Relaxed surfaces of Tl2Ge2O7 (Fd-3m)

Miller indices refer to the conventional cell with roughly a = 9.9 Å. A slab's termination, or an adsorbate's site, needn't be the most stable one. Unless it was free, the lattice is the bulk crystal's, which may come from another functional.

A (110) slab (12 Ge, 42 O and 12 Tl atoms), relaxed in r2SCAN:
66
Lattice="7.0121 0 0 0 9.9165 0 0 0 25.6315" pbc="T T F"
O 3.796 3.526 7.227
O 6.722 3.526 7.227
Tl 1.753 2.277 7.541
Ge 5.259 2.445 7.791
O 3.914 1.095 7.883
O 6.604 1.095 7.883
O 1.753 0.513 9.01
Tl 0.014 4.997 9.114
Tl 3.492 4.997 9.114
O 5.259 6.171 9.113
O 1.753 6.472 9.172
O 1.753 3.648 9.293
Ge 3.581 0.132 9.406
Ge 6.937 0.132 9.406
O 5.259 3.179 9.42
O 5.259 9.253 9.397
O 0.388 8.624 10.466
O 3.118 8.624 10.466
O 3.794 1.299 10.775
O 6.724 1.299 10.775
Ge 1.753 7.379 10.848
Tl 5.259 7.425 10.904
Ge 5.259 2.589 11.162
Tl 1.753 2.729 11.177
O 0.336 6.311 11.421
O 3.17 6.311 11.421
O 3.865 3.807 11.456
O 6.653 3.807 11.456
O 1.753 1.349 12.816
O 5.259 1.771 12.816
O 1.753 4.401 12.816
Ge 3.533 5.097 12.816
Ge 6.985 5.097 12.816
O 5.259 5.794 12.816
O 1.753 8.351 12.816
O 5.259 8.675 12.816
Tl 0.051 9.866 12.816
Tl 3.455 9.866 12.816
O 3.865 3.807 14.176
O 6.653 3.807 14.176
O 0.336 6.311 14.211
O 3.17 6.311 14.211
Ge 5.259 2.589 14.469
Tl 1.753 2.729 14.455
Tl 5.259 7.425 14.727
Ge 1.753 7.379 14.783
O 3.794 1.299 14.856
O 6.724 1.299 14.856
O 0.388 8.624 15.165
O 3.118 8.624 15.165
Ge 3.581 0.132 16.225
Ge 6.937 0.132 16.225
O 5.259 3.179 16.212
O 5.259 9.253 16.235
O 1.753 3.648 16.338
Tl 0.014 4.997 16.517
Tl 3.492 4.997 16.517
O 5.259 6.171 16.518
O 1.753 6.472 16.46
O 1.753 0.513 16.621
O 3.914 1.095 17.749
O 6.604 1.095 17.749
Ge 5.259 2.445 17.841
Tl 1.753 2.277 18.09
O 3.796 3.526 18.404
O 6.722 3.526 18.404

A (331) slab (20 Ge, 70 O and 20 Tl atoms), relaxed in r2SCAN with the first 45 atoms held:
110
Lattice="7.0121 0 0 3.506 15.2824 0 0 0 27.6069" pbc="T T F"
O 8.765 12.467 11.528
O 3.863 2.331 11.75
O 6.655 2.331 11.75
Tl 1.753 3.62 11.813
Ge 5.259 3.62 11.813
Tl 3.506 11.261 11.813
Tl 7.012 11.261 11.813
O 3.863 4.908 11.876
O 6.655 4.908 11.876
O 5.259 10.054 12.097
O 8.765 9.563 12.213
O 3.863 15.201 12.319
O 6.655 15.201 12.319
O 5.259 7.15 12.782
Ge 3.506 6.435 12.95
Ge 7.012 6.435 12.95
Ge 5.259 14.076 12.95
Tl 8.765 14.076 12.95
O 1.753 5.719 13.119
O 3.863 12.951 13.582
O 6.655 12.951 13.582
O 5.259 3.306 13.688
O 1.753 2.815 13.803
O 3.149 7.962 14.025
O 7.369 7.962 14.025
Tl 3.506 1.609 14.088
Tl 7.012 1.609 14.088
Tl 5.259 9.25 14.088
Ge 8.765 9.25 14.088
O 3.149 10.538 14.151
O 7.369 10.538 14.151
O 5.259 0.402 14.372
O 5.259 15.194 14.488
O 3.863 5.549 14.594
O 6.655 5.549 14.594
O 8.765 12.781 15.057
Tl 1.753 4.424 15.225
Ge 5.259 4.424 15.225
Ge 3.506 12.065 15.225
Ge 7.012 12.065 15.225
O 5.259 11.35 15.394
O 3.863 3.299 15.857
O 6.655 3.299 15.857
O 8.765 8.937 15.963
O 5.259 8.446 16.078
O 3.212 6.939 6.959
O 7.306 6.939 6.959
Tl 5.259 7.873 7.095
O 3.071 9.432 7.215
O 7.447 9.432 7.215
Ge 8.765 8.056 7.39
O 5.259 10.002 8.362
O 8.765 11.446 8.382
Ge 3.476 10.587 8.498
Ge 7.042 10.587 8.498
O 3.938 12.304 9.017
O 6.58 12.304 9.017
O 1.753 7.605 9.137
O 5.259 6.865 9.183
Tl 8.765 13.468 9.327
O 3.885 14.721 9.54
O 6.633 14.721 9.54
Tl 3.564 5.552 9.605
Tl 6.954 5.552 9.605
Ge 5.259 13.444 9.599
O 1.753 4.478 9.741
O 5.259 3.993 9.893
O 3.21 9.757 10.099
O 7.308 9.757 10.099
O 5.259 0.323 10.52
O 1.753 1.577 10.509
Ge 8.765 8.474 10.736
Ge 3.42 0.797 10.773
Ge 7.098 0.797 10.773
Tl 5.259 8.329 10.772
O 3.154 7.347 11.274
O 7.364 7.347 11.274
O 5.259 12.967 11.349
O 3.854 13.598 16.193
O 6.664 13.598 16.193
Tl 8.765 14.656 16.342
Ge 5.259 14.772 16.308
O 0.29 0.814 16.361
O 3.216 0.814 16.361
Tl 3.51 7.182 16.524
Tl 7.008 7.182 16.524
O 1.753 5.981 16.714
O 5.259 5.615 16.771
O 3.128 11.235 16.862
O 7.39 11.235 16.862
O 1.753 3.058 17.21
Ge 3.43 2.285 17.392
Ge 7.089 2.285 17.392
Ge 8.765 10.045 17.524
Tl 5.259 10.036 17.609
O 5.259 2.053 17.839
O 3.235 8.945 18.076
O 7.284 8.945 18.076
O 5.259 14.506 18.107
O 8.765 14.068 18.361
Tl 3.454 12.716 18.82
Tl 7.064 12.716 18.82
O 0.398 1.635 19.072
O 3.108 1.635 19.072
O 8.765 11.256 19.098
O 5.259 11.631 19.108
Ge 1.753 0.33 19.507
Tl 5.259 0.549 19.73
O 3.792 14.722 20.311
O 6.726 14.722 20.311
